Relaxed crystal structures

NiFeP2S2 (P21/c), relaxed in r2SCAN:
{"group": "P2_1/c", "cell": {"a": 5.453, "b": 5.421, "c": 5.416, "beta": 90.31}, "sites": [["Fe", "2a", 0, 0, 0], ["Ni", "2d", 0.5, 0, 0.5], ["P", "4e", 0.3818, 0.3859, 0.3883], ["S", "4e", 0.1108, 0.6192, 0.8816]]}

FeCoP5S (C2/m), relaxed in r2SCAN:
{"group": "I2/m", "cell": {"a": 7.704, "b": 7.674, "c": 7.732, "beta": 90.12}, "sites": [["Fe", "4e", 0.25, 0.25, 0.25], ["Co", "4f", 0.25, 0.25, 0.75], ["P", "8j", 0.0003, 0.3485, 0.1444], ["P", "8j", 0.349, 0.1448, 0.0012], ["S", "4i", 0.1439, 0, 0.3416], ["P", "4i", 0.1486, 0, 0.6655]]}

FeP2S (P-1), no spin, relaxed in r2SCAN:
{"group": "P-1", "cell": {"a": 6.683, "b": 6.686, "c": 6.677, "alpha": 109.9, "beta": 109.52, "gamma": 108.98}, "sites": [["Fe", "1h", 0.5, 0.5, 0.5], ["Fe", "1d", 0.5, 0, 0], ["Fe", "1c", 0, 0.5, 0], ["Fe", "1b", 0, 0, 0.5], ["S", "2i", 0.4874, 0.142, 0.3442], ["P", "2i", 0.186, 0.8525, 0.3357], ["S", "2i", 0.3421, 0.4858, 0.142], ["P", "2i", 0.3296, 0.1844, 0.8522], ["P", "2i", 0.1426, 0.3483, 0.4939], ["P", "2i", 0.8566, 0.3494, 0.2051]]}

VFeP (F-43m), relaxed in PBE:
{"group": "F-43m", "cell": {"a": 5.339}, "sites": [["V", "4a", 0, 0, 0], ["P", "4b", 0.5, 0.5, 0.5], ["Fe", "4c", 0.25, 0.25, 0.25]]}

FeP4 (P21/c), relaxed in PBE:
{"group": "P2_1/c", "cell": {"a": 4.609, "b": 4.602, "c": 6.856, "beta": 99.56}, "sites": [["Fe", "2a", 0, 0, 0], ["P", "4e", 0.2023, 0.3079, 0.248], ["P", "4e", 0.3728, 0.6599, 0.0859]]}

FeP4 (C2/c), relaxed in PBE:
{"group": "C2/c", "cell": {"a": 5.061, "b": 10.428, "c": 6.077, "beta": 113.71}, "sites": [["Fe", "4e", 0, 0.9132, 0.25], ["P", "8f", 0.2456, 0.4323, 0.8384], ["P", "8f", 0.2665, 0.7646, 0.1855]]}

FeAs2P2 (C2221), relaxed in PBE:
{"group": "C222_1", "cell": {"a": 5.281, "b": 10.699, "c": 5.69}, "sites": [["Fe", "4b", 0, 0.1885, 0.25], ["P", "8c", 0.1679, 0.1951, 0.6255], ["As", "8c", 0.2261, 0.4807, 0.7115]]}

FeRuP8 (C2), relaxed in r2SCAN:
{"group": "C2", "cell": {"a": 5.068, "b": 10.423, "c": 5.619, "beta": 90.14}, "sites": [["Fe", "2a", 0, 0.174, 0], ["Ru", "2b", 0, 0.8311, 0.5], ["P", "4c", 0.1722, 0.1824, 0.3828], ["P", "4c", 0.8155, 0.8209, 0.8935], ["P", "4c", 0.2053, 0.4921, 0.446], ["P", "4c", 0.7904, 0.5225, 0.946]]}

FeRuP8 (C2), relaxed in r2SCAN:
{"group": "C2", "cell": {"a": 5.117, "b": 10.604, "c": 6.155, "beta": 113.94}, "sites": [["Fe", "2a", 0, 0.913, 0], ["Ru", "2b", 0, 0.0903, 0.5], ["P", "4c", 0.2388, 0.4305, 0.5887], ["P", "4c", 0.7594, 0.5701, 0.9227], ["P", "4c", 0.2673, 0.7667, 0.9348], ["P", "4c", 0.7281, 0.2436, 0.5664]]}

FeOsP8 (C2), relaxed in r2SCAN:
{"group": "C2", "cell": {"a": 5.066, "b": 10.454, "c": 5.634, "beta": 89.94}, "sites": [["Fe", "2a", 0, 0.174, 0], ["Os", "2b", 0, 0.831, 0.5], ["P", "4c", 0.1727, 0.1822, 0.3829], ["P", "4c", 0.8169, 0.82, 0.8926], ["P", "4c", 0.2048, 0.4926, 0.4431], ["P", "4c", 0.7907, 0.5228, 0.9471]]}
